Relaxed crystal structures

As4Te5Se (Cm), relaxed in r2SCAN+rVV10:
{"group": "Cm", "cell": {"a": 19.922, "b": 4.009, "c": 6.969, "beta": 97.32}, "sites": [["As", "2a", 0, 0, 0], ["As", "2a", 0.193, 0, 0.409], ["As", "2a", 0.4769, 0, 0.5207], ["As", "2a", 0.6696, 0, 0.9097], ["Te", "2a", 0.0834, 0, 0.7048], ["Te", "2a", 0.2596, 0, 0.0944], ["Te", "2a", 0.584, 0, 0.2058], ["Te", "2a", 0.7648, 0, 0.6132], ["Te", "2a", 0.9056, 0, 0.3111], ["Se", "2a", 0.42, 0, 0.8144]]}

Sb4Te5Se (Cm), relaxed in r2SCAN+rVV10:
{"group": "Cm", "cell": {"a": 20.615, "b": 4.247, "c": 7.342, "beta": 96.99}, "sites": [["Sb", "2a", 0, 0, 0], ["Sb", "2a", 0.1962, 0, 0.4052], ["Sb", "2a", 0.4944, 0, 0.5133], ["Sb", "2a", 0.6897, 0, 0.9051], ["Te", "2a", 0.0951, 0, 0.7025], ["Te", "2a", 0.276, 0, 0.0947], ["Te", "2a", 0.5936, 0, 0.2055], ["Te", "2a", 0.7776, 0, 0.6043], ["Te", "2a", 0.9137, 0, 0.3103], ["Se", "2a", 0.4264, 0, 0.8133]]}

Sb4Te5S (Cm), relaxed in r2SCAN+rVV10:
{"group": "Cm", "cell": {"a": 20.627, "b": 4.228, "c": 7.297, "beta": 97.24}, "sites": [["Sb", "2a", 0, 0, 0], ["Sb", "2a", 0.1984, 0, 0.4106], ["Sb", "2a", 0.49, 0, 0.524], ["Sb", "2a", 0.6869, 0, 0.9106], ["Te", "2a", 0.0939, 0, 0.7042], ["Te", "2a", 0.2756, 0, 0.0974], ["Te", "2a", 0.5914, 0, 0.2082], ["Te", "2a", 0.7782, 0, 0.6126], ["Te", "2a", 0.9111, 0, 0.3134], ["S", "2a", 0.4325, 0, 0.8151]]}

Bi4Te5Se (Cm), relaxed in r2SCAN+rVV10:
{"group": "Cm", "cell": {"a": 20.907, "b": 4.355, "c": 7.535, "beta": 96.99}, "sites": [["Bi", "2a", 0, 0, 0], ["Bi", "2a", 0.1996, 0, 0.4059], ["Bi", "2a", 0.4985, 0, 0.5119], ["Bi", "2a", 0.6965, 0, 0.9057], ["Te", "2a", 0.099, 0, 0.7038], ["Te", "2a", 0.2809, 0, 0.0965], ["Te", "2a", 0.5969, 0, 0.2064], ["Te", "2a", 0.7818, 0, 0.6041], ["Te", "2a", 0.9168, 0, 0.311], ["Se", "2a", 0.4284, 0, 0.8152]]}
